Relaxed structures from a DFT study of AlH(CH3)2 adsorbed on Al/Ni-terminated NiAl(110) precovered with 8.5 CO per nm²

They can include metastable forms and reference structures, such as a clean host or a free molecule. Learned potentials proposed many of the starting structures, and made any amorphous part.

A slab (Al33C10H7Ni32O8), relaxed in rev-vdW-DF2 with the first 32 atoms held:
90
Lattice="9.9787 0 0 -3.3262 9.408 0 0 0 25" pbc="T T F"
Ni 0 0 6
Al 2.495 0 6
Ni 4.989 0 6
Al 7.484 0 6
Al -0.832 2.352 6
Ni 1.663 2.352 6
Al 4.158 2.352 6
Ni 6.652 2.352 6
Ni -1.663 4.704 6
Al 0.832 4.704 6
Ni 3.326 4.704 6
Al 5.821 4.704 6
Al -2.495 7.056 6
Ni 0 7.056 6
Al 2.495 7.056 6
Ni 4.989 7.056 6
Al 0.832 1.176 8.037
Ni 3.326 1.176 8.037
Al 5.821 1.176 8.037
Ni 8.316 1.176 8.037
Ni 0 3.528 8.037
Al 2.495 3.528 8.037
Ni 4.989 3.528 8.037
Al 7.484 3.528 8.037
Al -0.832 5.88 8.037
Ni 1.663 5.88 8.037
Al 4.158 5.88 8.037
Ni 6.653 5.88 8.037
Ni -1.663 8.232 8.037
Al 0.832 8.232 8.037
Ni 3.326 8.232 8.037
Al 5.821 8.232 8.037
Ni -1.656 4.728 10.029
Ni 3.3 4.715 10.04
Ni -3.308 9.402 10.037
Al 7.475 0.017 10.059
Ni 1.689 2.345 10.058
Al 4.183 2.346 10.068
Al -0.823 2.365 10.075
Ni 6.668 2.364 10.095
Al 0.816 4.695 10.069
Al 5.823 4.705 10.075
Al 7.481 7.046 10.068
Ni 0.005 7.072 10.146
Al 2.478 7.056 10.069
Ni 4.967 7.06 10.056
Al -0.823 9.395 10.077
Ni 1.629 9.356 10.162
Al 0.814 1.186 12.017
Al 2.552 3.508 12.035
Al 4.176 5.837 12.025
Al 5.798 8.265 11.999
Al 5.824 1.151 12.068
Al 7.536 3.585 12.063
Ni 1.688 5.829 12.143
Al -0.843 5.866 12.1
Ni 3.349 8.212 12.14
Ni 3.322 1.172 12.16
Ni 8.297 1.242 12.198
Ni 0.064 3.515 12.243
Ni 5.068 3.495 12.215
Ni 6.626 5.909 12.221
Ni -1.725 8.239 12.152
Al 0.807 8.195 12.394
C 3.184 1.294 13.917
C 1.924 5.859 13.85
C 3.728 8.12 13.862
C -2.064 8.507 13.866
C 8.165 1.37 13.959
C 0.295 3.408 13.994
C 5.223 3.351 13.972
C 6.399 6.004 13.973
H 0.73 8.156 14.204
O 1.993 6.014 15.03
O 3.985 8.047 14.989
O -2.288 8.697 14.988
O 3.086 1.362 15.068
O 8.087 1.47 15.108
O 0.459 3.337 15.136
O 5.328 3.262 15.12
O 6.231 6.063 15.114
H -1.101 5.753 15.44
Al 0.78 7.507 15.812
C -0.687 6.315 16.29
H 5.566 0.132 16.502
H -1.52 6.842 16.776
H -0.298 5.567 17.002
C 1.759 8.693 17.01
H 2.543 8.144 17.555
H 1.057 9.102 17.754

A slab (Al33C10H7Ni32O8), relaxed in rev-vdW-DF2 with the first 32 atoms held:
90
Lattice="9.9787 0 0 -3.3262 9.408 0 0 0 25" pbc="T T F"
Ni 0 0 6
Al 2.495 0 6
Ni 4.989 0 6
Al 7.484 0 6
Al -0.832 2.352 6
Ni 1.663 2.352 6
Al 4.158 2.352 6
Ni 6.652 2.352 6
Ni -1.663 4.704 6
Al 0.832 4.704 6
Ni 3.326 4.704 6
Al 5.821 4.704 6
Al -2.495 7.056 6
Ni 0 7.056 6
Al 2.495 7.056 6
Ni 4.989 7.056 6
Al 0.832 1.176 8.037
Ni 3.326 1.176 8.037
Al 5.821 1.176 8.037
Ni 8.316 1.176 8.037
Ni 0 3.528 8.037
Al 2.495 3.528 8.037
Ni 4.989 3.528 8.037
Al 7.484 3.528 8.037
Al -0.832 5.88 8.037
Ni 1.663 5.88 8.037
Al 4.158 5.88 8.037
Ni 6.653 5.88 8.037
Ni -1.663 8.232 8.037
Al 0.832 8.232 8.037
Ni 3.326 8.232 8.037
Al 5.821 8.232 8.037
Ni 1.673 2.349 10.019
Al 9.123 2.332 10.026
Al 0.828 4.72 10.05
Al 5.821 4.679 10.047
Al 2.497 7.059 10.048
Ni 0.033 0.014 10.063
Ni 5.038 0.035 10.119
Al 4.16 2.34 10.073
Ni 3.322 4.669 10.063
Ni 8.294 4.708 10.11
Al -2.467 7.049 10.058
Ni 5.01 7.046 10.069
Al -0.792 9.395 10.058
Al 4.184 9.407 10.069
Ni 6.64 2.335 10.151
Ni -0.004 7.024 10.166
Ni -0.006 3.474 11.942
Al 0.902 1.205 12.03
Al 4.139 5.848 11.997
Al 5.91 8.212 11.999
Al 2.414 3.528 12.07
Al 7.512 3.5 12.149
Ni 1.667 5.883 12.149
Ni 6.607 5.858 12.088
Ni -1.59 8.225 12.147
Al 0.894 8.247 12.06
Ni 3.447 8.181 12.144
Ni 8.459 1.137 12.188
Ni 3.345 1.185 12.172
Al 5.882 1.163 12.221
Ni 4.943 3.53 12.15
Al -0.838 5.805 12.27
C 6.455 6.059 13.84
C 8.891 0.861 13.886
C 3.108 1.278 13.925
C 4.604 3.793 13.869
C 1.597 6.227 13.888
C 3.8 7.958 13.868
C -1.564 8.175 13.919
H -0.837 5.646 13.982
C 5.897 1.063 14.243
Al -0.527 3.949 14.383
H 6.785 3.48 14.92
O 9.203 0.673 14.989
O 4.375 3.971 14.992
O 6.33 6.2 14.979
O 1.55 6.501 15.01
O 4.016 7.84 14.999
O 2.971 1.325 15.072
O -1.543 8.158 15.073
O 5.883 0.962 15.383
C 7.776 3.554 15.372
H 1.968 3.844 15.362
C 0.935 3.656 15.667
H 7.956 2.633 15.943
H 0.866 2.617 16.024
H 7.724 4.389 16.093
H 0.717 4.313 16.527

A slab (Al33C10H7Ni32O8), relaxed in rev-vdW-DF2 with the first 32 atoms held:
90
Lattice="9.9787 0 0 -3.3262 9.408 0 0 0 25" pbc="T T F"
Ni 0 0 6
Al 2.495 0 6
Ni 4.989 0 6
Al 7.484 0 6
Al -0.832 2.352 6
Ni 1.663 2.352 6
Al 4.158 2.352 6
Ni 6.652 2.352 6
Ni -1.663 4.704 6
Al 0.832 4.704 6
Ni 3.326 4.704 6
Al 5.821 4.704 6
Al -2.495 7.056 6
Ni 0 7.056 6
Al 2.495 7.056 6
Ni 4.989 7.056 6
Al 0.832 1.176 8.037
Ni 3.326 1.176 8.037
Al 5.821 1.176 8.037
Ni 8.316 1.176 8.037
Ni 0 3.528 8.037
Al 2.495 3.528 8.037
Ni 4.989 3.528 8.037
Al 7.484 3.528 8.037
Al -0.832 5.88 8.037
Ni 1.663 5.88 8.037
Al 4.158 5.88 8.037
Ni 6.653 5.88 8.037
Ni -1.663 8.232 8.037
Al 0.832 8.232 8.037
Ni 3.326 8.232 8.037
Al 5.821 8.232 8.037
Ni 0.014 0.007 10.045
Al 7.474 0.028 10.049
Ni -1.663 4.745 10.031
Al 0.809 4.673 10.029
Ni 1.687 2.348 10.06
Al 4.181 2.342 10.059
Al -0.823 2.374 10.073
Ni 6.675 2.391 10.103
Ni 3.331 4.721 10.053
Al 5.82 4.715 10.079
Ni 4.946 7.045 10.113
Ni -0.027 7.062 10.085
Al 2.482 7.062 10.054
Al 7.459 7.061 10.072
Al -0.831 9.397 10.082
Ni 1.615 9.35 10.16
Al 0.819 1.2 12.024
Al 5.826 1.154 12.046
Al 2.557 3.529 12.027
Ni 1.559 5.892 11.964
Al 5.78 8.298 12.011
Al 7.546 3.619 12.07
Al 4.14 5.819 12.142
Al -0.861 5.892 12.117
Ni 3.329 8.262 12.107
Ni 3.336 1.158 12.162
Ni 8.302 1.281 12.196
Ni 0.093 3.544 12.233
Ni 5.083 3.464 12.166
Ni 6.6 5.947 12.205
Ni -1.746 8.263 12.159
Al 0.79 8.167 12.406
C 2.578 5.711 13.497
C 3.306 1.219 13.932
C 0.51 3.334 13.942
C 5.236 3.392 13.933
C 6.293 6.089 13.948
C 3.629 8.284 13.85
C -1.991 8.485 13.898
C 8.209 1.475 13.955
H 0.839 7.979 14.158
O 2.331 5.831 14.712
H -1.121 5.371 14.9
O 3.853 8.302 14.984
O -2.166 8.646 15.03
O 3.285 1.258 15.086
O 8.167 1.628 15.099
O 0.805 3.188 15.051
O 5.326 3.35 15.083
O 6.088 6.192 15.08
Al 0.969 6.897 15.555
C -0.659 5.832 15.787
H -1.426 6.453 16.272
H -0.423 5.006 16.478
H 1.885 8.955 16.839
C 1.707 7.894 17.066
H 2.664 7.469 17.403
H 1 7.849 17.909

A slab (Al33C10H7Ni32O8), relaxed in rev-vdW-DF2 with the first 32 atoms held:
90
Lattice="9.9787 0 0 -3.3262 9.408 0 0 0 25" pbc="T T F"
Ni 0 0 6
Al 2.495 0 6
Ni 4.989 0 6
Al 7.484 0 6
Al -0.832 2.352 6
Ni 1.663 2.352 6
Al 4.158 2.352 6
Ni 6.652 2.352 6
Ni -1.663 4.704 6
Al 0.832 4.704 6
Ni 3.326 4.704 6
Al 5.821 4.704 6
Al -2.495 7.056 6
Ni 0 7.056 6
Al 2.495 7.056 6
Ni 4.989 7.056 6
Al 0.832 1.176 8.037
Ni 3.326 1.176 8.037
Al 5.821 1.176 8.037
Ni 8.316 1.176 8.037
Ni 0 3.528 8.037
Al 2.495 3.528 8.037
Ni 4.989 3.528 8.037
Al 7.484 3.528 8.037
Al -0.832 5.88 8.037
Ni 1.663 5.88 8.037
Al 4.158 5.88 8.037
Ni 6.653 5.88 8.037
Ni -1.663 8.232 8.037
Al 0.832 8.232 8.037
Ni 3.326 8.232 8.037
Al 5.821 8.232 8.037
Ni 0.012 0.008 10.045
Al 7.472 0.03 10.049
Ni -1.663 4.746 10.032
Al 0.807 4.675 10.029
Ni 1.686 2.349 10.06
Al 4.179 2.344 10.059
Al -0.825 2.375 10.073
Ni 6.673 2.393 10.103
Ni 3.33 4.723 10.055
Al 5.819 4.717 10.079
Ni 4.944 7.046 10.114
Ni -0.029 7.064 10.084
Al 2.48 7.064 10.054
Al 7.457 7.063 10.072
Al -0.833 9.399 10.082
Ni 1.613 9.352 10.159
Al 0.815 1.203 12.024
Al 5.822 1.158 12.046
Al 2.552 3.533 12.026
Ni 1.556 5.895 11.966
Al 5.778 8.301 12.011
Al 7.542 3.622 12.07
Al 4.136 5.822 12.144
Al -0.865 5.896 12.116
Ni 3.327 8.266 12.107
Ni 3.33 1.163 12.16
Ni 8.298 1.285 12.196
Ni 0.088 3.55 12.233
Ni 5.078 3.468 12.166
Ni 6.597 5.95 12.206
Ni -1.75 8.267 12.158
Al 0.787 8.172 12.402
C 2.575 5.725 13.499
C 3.637 8.286 13.848
C 3.298 1.225 13.931
C 0.505 3.344 13.943
C 5.228 3.396 13.933
C 6.296 6.089 13.95
C -1.997 8.49 13.896
C 8.206 1.48 13.955
H 0.834 7.989 14.152
O 2.328 5.847 14.714
H -1.115 5.384 14.917
O 3.869 8.3 14.981
O -2.174 8.651 15.029
O 3.275 1.264 15.085
O 8.164 1.635 15.099
O 0.801 3.202 15.052
O 5.317 3.353 15.083
O 6.095 6.191 15.083
Al 0.969 6.92 15.556
C -0.653 5.849 15.801
H -1.421 6.469 16.288
H -0.41 5.027 16.494
H 1.92 8.989 16.798
C 1.707 7.94 17.051
H 2.646 7.498 17.42
H 0.984 7.938 17.881

A slab (Al33C10H7Ni32O8), relaxed in rev-vdW-DF2 with the first 32 atoms held:
90
Lattice="9.9787 0 0 -3.3262 9.408 0 0 0 25" pbc="T T F"
Ni 0 0 6
Al 2.495 0 6
Ni 4.989 0 6
Al 7.484 0 6
Al -0.832 2.352 6
Ni 1.663 2.352 6
Al 4.158 2.352 6
Ni 6.652 2.352 6
Ni -1.663 4.704 6
Al 0.832 4.704 6
Ni 3.326 4.704 6
Al 5.821 4.704 6
Al -2.495 7.056 6
Ni 0 7.056 6
Al 2.495 7.056 6
Ni 4.989 7.056 6
Al 0.832 1.176 8.037
Ni 3.326 1.176 8.037
Al 5.821 1.176 8.037
Ni 8.316 1.176 8.037
Ni 0 3.528 8.037
Al 2.495 3.528 8.037
Ni 4.989 3.528 8.037
Al 7.484 3.528 8.037
Al -0.832 5.88 8.037
Ni 1.663 5.88 8.037
Al 4.158 5.88 8.037
Ni 6.653 5.88 8.037
Ni -1.663 8.232 8.037
Al 0.832 8.232 8.037
Ni 3.326 8.232 8.037
Al 5.821 8.232 8.037
Ni 4.99 0 10.019
Ni -1.663 4.703 10.04
Ni 3.327 4.705 10.031
Ni -3.326 9.406 10.028
Al 2.494 0.003 10.081
Ni 6.646 2.343 10.085
Al 9.142 2.35 10.082
Ni 1.659 2.354 10.084
Al 4.155 2.352 10.081
Al 0.832 4.709 10.081
Al 5.821 4.701 10.082
Al -2.492 7.056 10.081
Ni 0.006 7.065 10.085
Al 2.499 7.058 10.087
Ni 4.993 7.054 10.086
Al 4.158 9.404 10.088
Al 5.792 1.135 12.065
Al 0.796 1.151 12.056
Al 2.505 3.57 12.056
Al 7.497 3.551 12.055
Al 4.143 5.844 12.062
Al -0.848 5.858 12.054
Al 0.863 8.273 12.063
Al 5.851 8.259 12.061
Ni 3.273 1.214 12.21
Ni 8.269 1.199 12.222
Ni 0.022 3.512 12.204
Ni 5.021 3.494 12.21
Ni 1.628 5.917 12.219
Ni 6.624 5.9 12.209
Ni -1.617 8.21 12.208
Ni 3.379 8.196 12.225
C 3.003 1.393 13.933
C 8.115 1.303 13.985
C 0.129 3.441 13.972
C 5.188 3.361 13.971
C 1.481 6.031 13.984
C 6.509 5.985 13.977
C -1.424 8.088 13.965
C 3.585 8.053 13.983
O 8.01 1.372 15.132
O 2.807 1.519 15.075
O 5.306 3.267 15.115
O 0.198 3.395 15.123
O 6.434 6.043 15.126
O 1.383 6.111 15.13
O -1.287 8.005 15.108
O 3.73 7.954 15.122
H 5.415 0.8 16.695
H 1.043 8.761 16.764
H 0.42 1.232 17.113
C 4.585 0.323 17.24
Al 2.986 1.475 17.331
H 3.173 3.065 17.417
H -2.193 9.058 17.517
C 1.204 0.732 17.704
H 4.966 0.095 18.25
H 0.937 0.895 18.762

A slab (Al33C10H7Ni32O8), relaxed in rev-vdW-DF2 with the first 32 atoms held:
90
Lattice="9.9787 0 0 -3.3262 9.408 0 0 0 27.5" pbc="T T F"
Ni 0 0 6
Al 2.495 0 6
Ni 4.989 0 6
Al 7.484 0 6
Al -0.832 2.352 6
Ni 1.663 2.352 6
Al 4.158 2.352 6
Ni 6.652 2.352 6
Ni -1.663 4.704 6
Al 0.832 4.704 6
Ni 3.326 4.704 6
Al 5.821 4.704 6
Al -2.495 7.056 6
Ni 0 7.056 6
Al 2.495 7.056 6
Ni 4.989 7.056 6
Al 0.832 1.176 8.037
Ni 3.326 1.176 8.037
Al 5.821 1.176 8.037
Ni 8.316 1.176 8.037
Ni 0 3.528 8.037
Al 2.495 3.528 8.037
Ni 4.989 3.528 8.037
Al 7.484 3.528 8.037
Al -0.832 5.88 8.037
Ni 1.663 5.88 8.037
Al 4.158 5.88 8.037
Ni 6.653 5.88 8.037
Ni -1.663 8.232 8.037
Al 0.832 8.232 8.037
Ni 3.326 8.232 8.037
Al 5.821 8.232 8.037
Ni 4.99 0.001 10.036
Ni -1.662 4.702 10.023
Ni 3.326 4.705 10.012
Al 2.494 0.005 10.079
Al -0.821 2.354 10.082
Ni 1.678 2.365 10.087
Al 4.167 2.358 10.087
Ni 6.662 2.352 10.084
Al 0.832 4.708 10.089
Al 5.82 4.7 10.091
Ni 4.975 7.043 10.086
Ni -0.011 7.056 10.083
Al 2.485 7.053 10.086
Al 7.473 7.052 10.082
Ni -3.326 9.407 10.05
Al 4.158 9.403 10.08
Al 5.817 1.141 12.055
Al 0.826 1.157 12.055
Al 2.532 3.574 12.07
Al 7.523 3.555 12.059
Al 4.118 5.837 12.069
Al -0.874 5.852 12.057
Al 0.835 8.269 12.053
Al 5.825 8.25 12.055
Ni 3.303 1.213 12.21
Ni 8.302 1.193 12.203
Ni 0.053 3.504 12.223
Ni 5.055 3.489 12.234
Ni 1.596 5.923 12.227
Ni 6.594 5.901 12.23
Ni -1.649 8.215 12.201
Ni 3.346 8.197 12.212
C 8.22 1.248 13.971
C 3.211 1.293 13.977
C 5.316 3.321 13.979
C 0.241 3.392 13.982
C 6.409 6.021 13.986
C 1.32 6.099 13.968
C 3.449 8.105 13.978
C -1.565 8.151 13.968
O 3.161 1.347 15.129
O 8.169 1.286 15.124
O 5.503 3.208 15.113
O 0.37 3.321 15.127
O 6.284 6.095 15.133
O 1.121 6.224 15.099
O 3.51 8.038 15.129
O -1.513 8.107 15.12
H 3.827 5.491 16.403
H 3.592 3.858 17.079
C 3.447 4.931 17.275
H 2.364 5.129 17.316
Al 4.348 5.551 18.908
H 6.106 3.719 19.354
H 4.154 7.077 19.352
C 5.444 4.334 19.985
H 4.797 3.621 20.527
H 6.063 4.845 20.735

A slab (Al32C8Ni32O8), relaxed in rev-vdW-DF2 with the first 32 atoms held:
80
Lattice="9.9787 0 0 -3.3262 9.408 0 0 0 25" pbc="T T F"
Ni 0 0 6
Al 2.495 0 6
Ni 4.989 0 6
Al 7.484 0 6
Al -0.832 2.352 6
Ni 1.663 2.352 6
Al 4.158 2.352 6
Ni 6.652 2.352 6
Ni -1.663 4.704 6
Al 0.832 4.704 6
Ni 3.326 4.704 6
Al 5.821 4.704 6
Al -2.495 7.056 6
Ni 0 7.056 6
Al 2.495 7.056 6
Ni 4.989 7.056 6
Al 0.832 1.176 8.037
Ni 3.326 1.176 8.037
Al 5.821 1.176 8.037
Ni 8.316 1.176 8.037
Ni 0 3.528 8.037
Al 2.495 3.528 8.037
Ni 4.989 3.528 8.037
Al 7.484 3.528 8.037
Al -0.832 5.88 8.037
Ni 1.663 5.88 8.037
Al 4.158 5.88 8.037
Ni 6.653 5.88 8.037
Ni -1.663 8.232 8.037
Al 0.832 8.232 8.037
Ni 3.326 8.232 8.037
Al 5.821 8.232 8.037
Ni 1.664 2.352 10.035
Ni 6.653 2.352 10.026
Ni 0 7.056 10.033
Ni 4.99 7.056 10.024
Al 2.494 0 10.081
Ni 4.989 0.004 10.083
Al 7.483 0 10.085
Al 9.147 2.349 10.083
Al 4.158 2.356 10.083
Al 0.831 4.704 10.081
Ni 3.327 4.709 10.084
Al 5.821 4.704 10.085
Ni 8.315 4.7 10.084
Al 2.494 7.06 10.084
Al 7.484 7.053 10.083
Ni 6.65 9.404 10.084
Al 0.852 1.203 12.057
Al 5.84 1.214 12.059
Al 2.471 3.504 12.057
Al 7.461 3.493 12.059
Al -0.81 5.907 12.057
Al 4.178 5.918 12.059
Al 0.807 8.208 12.057
Al 5.797 8.196 12.059
Ni 8.355 1.144 12.217
Ni 3.359 1.157 12.21
Ni -0.038 3.551 12.211
Ni 4.946 3.563 12.218
Ni 6.693 5.848 12.218
Ni 1.698 5.86 12.212
Ni -1.702 8.255 12.212
Ni 3.281 8.267 12.22
C 8.53 1.019 13.975
C 3.508 1.054 13.972
C -0.187 3.654 13.973
C 4.771 3.687 13.976
C 6.859 5.727 13.978
C 1.84 5.76 13.975
C -1.843 8.355 13.975
C 3.113 8.389 13.979
O 8.646 0.935 15.121
O 3.607 0.987 15.12
O -0.288 3.721 15.121
O 4.656 3.771 15.122
O 6.97 5.645 15.124
O 1.936 5.693 15.123
O -1.939 8.42 15.124
O 3.001 8.472 15.126
